Relaxed point defects in InAlN2 (Pna21)

Each is one defect in a periodic cell, named by the atoms that it adds and removes. Nearby atoms may have rearranged, and its site needn't be the most stable one. Unless it was free, the lattice is the bulk crystal's, which may come from another functional.

One interstitial C atom (Al16CIn16N32, charge +4), loosely relaxed in HSE06:
65
Lattice="-5.714 -6.6458 5.3594 5.714 -6.6458 5.3594 -5.714 6.6458 5.3594" pbc="T T T"
N -2.276 2.397 2.178
In -0.519 -0.878 2.696
In 2.247 -2.736 2.764
Al -2.948 0.821 2.8
N -0.312 -4 4.561
N -3.199 0.707 4.597
N -3.46 -2.326 4.834
N -0.6 -0.981 4.85
In -2.347 -4.094 5.15
In 0.512 -5.863 5.17
In -5.188 -5.828 5.33
In 3.406 -4.145 5.371
Al -5.261 -2.52 5.399
Al 0.441 -2.474 5.373
Al -2.411 -0.843 5.374
In -5.184 0.833 5.382
In -2.31 2.536 5.371
Al -5.258 4.192 5.388
N -2.256 -6.885 7.188
N 3.175 -7.339 7.25
C -1.487 -5.729 7.279
N -5.346 -2.666 7.265
N 0.395 -2.6 7.261
N -2.481 -0.706 7.256
N -5.357 4.011 7.26
N -0.135 -5.728 7.381
N -5.215 -5.701 7.508
N -2.168 -4.515 7.465
N -5.089 0.964 7.546
N -7.962 2.348 7.533
N -2.226 2.327 7.523
In 2.359 -9.167 8.008
In -6.242 -0.831 7.978
Al -3.26 0.814 8.049
Al -6.145 2.468 8.03
Al -6.153 -4.153 8.064
Al -0.38 -3.971 8.142
In -3.449 -2.366 8.084
In -0.498 -0.807 8.063
In -0.456 -7.785 8.204
Al -3.529 -5.788 8.167
N -0.332 -10.652 9.934
N -6.051 -4.039 9.932
N -8.907 0.711 9.912
N -3.18 0.695 9.949
N -3.227 -5.95 9.964
N -0.313 -3.996 9.968
N -3.434 -8.993 10.197
N -3.422 -2.373 10.204
N -6.284 -1.007 10.15
N -0.585 -0.97 10.223
N -0.584 -7.623 10.279
N -9.133 -2.309 10.294
Al -8.084 -0.79 10.625
Al -2.436 -7.475 10.742
In -2.325 -4.156 10.737
Al -5.273 -2.515 10.69
Al -2.402 -0.835 10.722
In -5.23 -5.838 10.758
N -2.511 -7.34 12.612
N -5.334 -2.725 12.57
N -5.106 -5.706 12.897
Al -3.287 -5.818 13.386
Al -6.116 -4.221 13.419
In -3.351 -9.1 13.454

One interstitial C atom (Al16CIn16N32, charge +3, atomic moments summing to 0.6 μB), loosely relaxed in HSE06:
65
Lattice="-5.714 -6.6458 5.3594 5.714 -6.6458 5.3594 -5.714 6.6458 5.3594" pbc="T T T"
N -2.27 2.378 2.182
In -0.484 -0.911 2.7
Al -2.932 0.809 2.812
N -0.324 -4.013 4.572
N -3.189 0.702 4.602
N -3.467 -2.319 4.83
N -0.598 -0.994 4.859
In -2.357 -4.088 5.142
In 0.513 -5.867 5.202
In -5.187 -5.829 5.338
In 3.395 -4.169 5.369
Al -5.269 -2.521 5.384
Al 0.433 -2.497 5.402
Al -2.409 -0.847 5.383
In -5.186 0.809 5.361
In -2.321 2.54 5.399
Al -5.232 4.186 5.412
N -2.247 -6.74 7.05
C -1.468 -5.635 7.227
N 3.205 -7.345 7.261
N -5.346 -2.679 7.256
N 0.377 -2.58 7.292
N -2.489 -0.727 7.266
N -5.307 3.988 7.28
N -0.12 -5.678 7.396
N -5.208 -5.702 7.518
N -2.157 -4.432 7.482
N -5.098 0.951 7.534
N -2.232 2.259 7.531
N -7.958 2.366 7.538
In 2.327 -9.146 8.008
In -6.233 -0.836 7.966
Al -6.122 2.473 8.036
In -3.353 -9.281 8.144
Al -3.507 -5.784 8.143
Al -6.155 -4.157 8.066
In -3.441 -2.396 8.085
In -0.505 -0.79 8.072
Al -3.276 0.797 8.051
In -0.67 -7.846 8.17
Al -0.373 -3.951 8.178
N -0.336 -10.665 9.932
N -3.218 -5.968 9.944
N -6.057 -4.04 9.933
N -8.923 0.723 9.884
N -0.305 -3.995 9.998
N -3.186 0.667 9.956
N -6.278 -1.012 10.136
N -3.422 -2.381 10.212
N -0.575 -0.98 10.236
N -3.458 -9.038 10.301
N -0.593 -7.632 10.269
N -9.124 -2.304 10.255
Al -8.083 -0.778 10.583
Al -2.446 -7.504 10.747
In -5.23 -5.842 10.742
In -2.323 -4.166 10.745
Al -5.274 -2.52 10.695
Al -2.394 -0.849 10.734
N -2.505 -7.326 12.616
N -5.348 -2.719 12.572
N -5.103 -5.7 12.88
In -3.348 -9.106 13.419
Al -3.289 -5.804 13.371
Al -6.133 -4.229 13.409

One interstitial C atom (Al16CIn16N32, charge +2), loosely relaxed in HSE06:
65
Lattice="-5.714 -6.6458 5.3594 5.714 -6.6458 5.3594 -5.714 6.6458 5.3594" pbc="T T T"
In -0.454 -0.856 2.57
N -3.216 0.82 4.459
N -0.35 -4.013 4.569
N -0.481 -0.954 4.728
Al -2.228 -0.567 5.048
In 0.531 -5.843 5.321
In 3.414 -4.166 5.313
Al 0.452 -2.494 5.341
In -5.157 0.804 5.346
Al -5.261 4.138 5.338
In -5.178 -5.824 5.359
In -2.281 -4.187 5.448
In -2.349 2.567 5.359
Al -5.336 -2.488 5.495
N -3.321 -2.086 5.491
C -3.031 -1.623 6.794
N -2.388 -0.464 6.944
N -2.521 -7.408 7.247
N 0.294 -2.639 7.226
N -5.361 3.961 7.217
N 3.218 -7.33 7.253
N -5.536 -2.712 7.327
N -5.116 -5.683 7.526
N 0.565 -5.699 7.477
N 3.397 -4.322 7.456
N -5.1 0.934 7.521
N -7.957 2.31 7.547
N -2.244 2.363 7.529
In 2.355 -9.201 7.626
N -2.258 -4.439 7.583
In -3.383 -9.173 8.046
Al 2.374 -5.789 7.962
Al -0.436 -4.19 8.039
Al -3.29 0.905 8.038
Al -6.126 2.463 8.049
In -0.541 -7.461 8.054
Al -3.293 -5.923 8.053
Al -6.257 -4.241 8.058
In -6.256 -0.841 8.053
In -0.452 -0.837 8.053
In -3.626 -2.94 8.323
N -0.261 -10.638 9.942
N -3.179 -6.01 9.94
N -6.064 -4.038 9.943
N -0.302 -4.037 9.916
N -3.176 0.65 9.887
N -8.9 0.721 9.957
N -3.429 -9.035 10.213
N -0.561 -7.628 10.232
N -9.171 -2.326 10.158
N -6.313 -0.975 10.214
N -0.593 -0.983 10.193
N -3.457 -2.434 10.395
Al -2.408 -7.522 10.745
In -5.146 -5.813 10.718
In -2.237 -4.274 10.718
Al -8.141 -0.839 10.722
Al -2.408 -0.849 10.698
Al -5.354 -2.499 10.758
N -2.529 -7.343 12.622
N -5.414 -2.63 12.643
N -5.118 -5.683 12.894
In -3.388 -9.174 13.348
Al -3.291 -5.833 13.431
Al -6.135 -4.167 13.426

One interstitial C atom (Al16CIn16N32, charge +1, atomic moments summing to 0.7 μB), loosely relaxed in HSE06:
65
Lattice="-5.714 -6.6458 5.3594 5.714 -6.6458 5.3594 -5.714 6.6458 5.3594" pbc="T T T"
N -2.243 2.325 2.174
In -0.534 -0.926 2.697
N -0.235 -4.039 4.502
N -3.146 0.662 4.583
N -3.454 -2.362 4.809
N -0.575 -1.03 4.869
In -2.292 -4.144 5.034
In -5.185 -5.864 5.348
In 0.566 -5.849 5.34
In 3.402 -4.179 5.362
Al -5.277 -2.51 5.355
Al 0.491 -2.523 5.355
Al -2.401 -0.879 5.359
In -5.142 0.762 5.356
In -2.31 2.482 5.35
Al -5.242 4.134 5.361
C -1.839 -4.332 7.225
N -5.444 -2.623 7.247
N 0.454 -2.637 7.249
N -2.479 -0.693 7.247
N -5.324 3.979 7.231
N 3.239 -7.382 7.254
N -2.523 -7.317 7.267
N -5.21 -5.765 7.527
N 0.72 -5.774 7.513
N -5.076 0.923 7.511
N -7.952 2.331 7.508
N -2.235 2.34 7.517
In -3.344 -9.191 8.029
In 2.315 -9.162 7.968
In -0.517 -7.473 8.042
N -2.842 -4.229 7.956
In -0.491 -0.874 8.042
In -6.287 -0.786 8.046
Al -3.247 0.847 8.042
Al -6.089 2.453 7.988
Al 2.516 -5.868 8.058
Al -6.143 -4.192 8.051
Al -0.052 -4.201 8.087
Al -3.508 -6.034 8.174
In -3.6 -2.209 8.158
N -0.28 -4.061 9.933
N -6.027 -4.031 9.933
N -8.919 0.65 9.894
N -3.157 0.655 9.921
N -0.321 -10.694 9.95
N -3.237 -6.035 10.002
N -3.406 -9.04 10.192
N -0.582 -7.634 10.2
N -9.128 -2.369 10.216
N -6.301 -0.975 10.22
N -0.572 -1.019 10.199
N -3.459 -2.347 10.279
In -2.325 -4.18 10.641
Al -2.403 -7.534 10.735
Al -2.384 -0.851 10.742
Al -8.13 -0.837 10.732
In -5.234 -5.855 10.753
Al -5.301 -2.505 10.758
N -2.515 -7.343 12.601
N -5.403 -2.65 12.629
N -5.132 -5.701 12.9
In -3.278 -9.146 13.413
Al -3.304 -5.829 13.366
Al -6.139 -4.184 13.426

One interstitial C atom (Al16CIn16N32, atomic moments summing to 1.3 μB), loosely relaxed in HSE06:
65
Lattice="-5.714 -6.6458 5.3594 5.714 -6.6458 5.3594 -5.714 6.6458 5.3594" pbc="T T T"
N -2.227 2.323 2.181
In -0.514 -0.922 2.695
N -0.237 -4.036 4.493
N -3.14 0.663 4.592
N -3.457 -2.364 4.804
N -0.574 -1.031 4.869
In -2.283 -4.147 5.113
In -5.179 -5.864 5.348
In 0.557 -5.84 5.35
In -5.149 0.774 5.341
In 3.405 -4.183 5.371
Al -5.278 -2.501 5.351
Al 0.49 -2.527 5.362
Al -2.403 -0.886 5.362
In -2.306 2.485 5.356
Al -5.247 4.128 5.351
C -1.857 -4.448 7.217
N -5.456 -2.612 7.241
N -2.48 -0.693 7.248
N -5.332 3.971 7.223
N -2.55 -7.356 7.274
N 3.253 -7.383 7.266
N 0.484 -2.627 7.253
N -5.201 -5.765 7.523
N 0.752 -5.763 7.514
N -5.077 0.93 7.504
N -7.957 2.33 7.479
N -2.238 2.331 7.522
In -3.355 -9.199 8.038
In 2.32 -9.17 7.964
In -0.534 -7.437 8.022
Al -6.125 -4.188 8.047
N -2.868 -4.201 8.027
Al -0.115 -4.199 8.034
In -0.489 -0.88 8.033
Al -3.251 0.838 8.044
Al -6.106 2.452 7.983
Al 2.53 -5.866 8.066
In -3.573 -2.248 8.148
In -6.275 -0.786 8.05
Al -3.457 -5.971 8.152
N -0.281 -4.055 9.908
N -6.022 -4.026 9.935
N -8.922 0.651 9.882
N -3.16 0.659 9.925
N -0.322 -10.692 9.951
N -3.24 -6.06 10.006
N -3.405 -9.051 10.202
N -0.583 -7.627 10.187
N -9.127 -2.37 10.219
N -6.309 -0.969 10.227
N -0.576 -1.018 10.195
N -3.474 -2.323 10.304
In -2.34 -4.176 10.588
Al -2.402 -7.539 10.739
In -5.225 -5.857 10.746
Al -8.138 -0.828 10.741
Al -5.301 -2.494 10.767
Al -2.389 -0.849 10.751
N -2.505 -7.342 12.605
N -5.412 -2.639 12.639
N -5.133 -5.697 12.896
In -3.27 -9.15 13.417
Al -3.298 -5.824 13.361
Al -6.141 -4.179 13.427
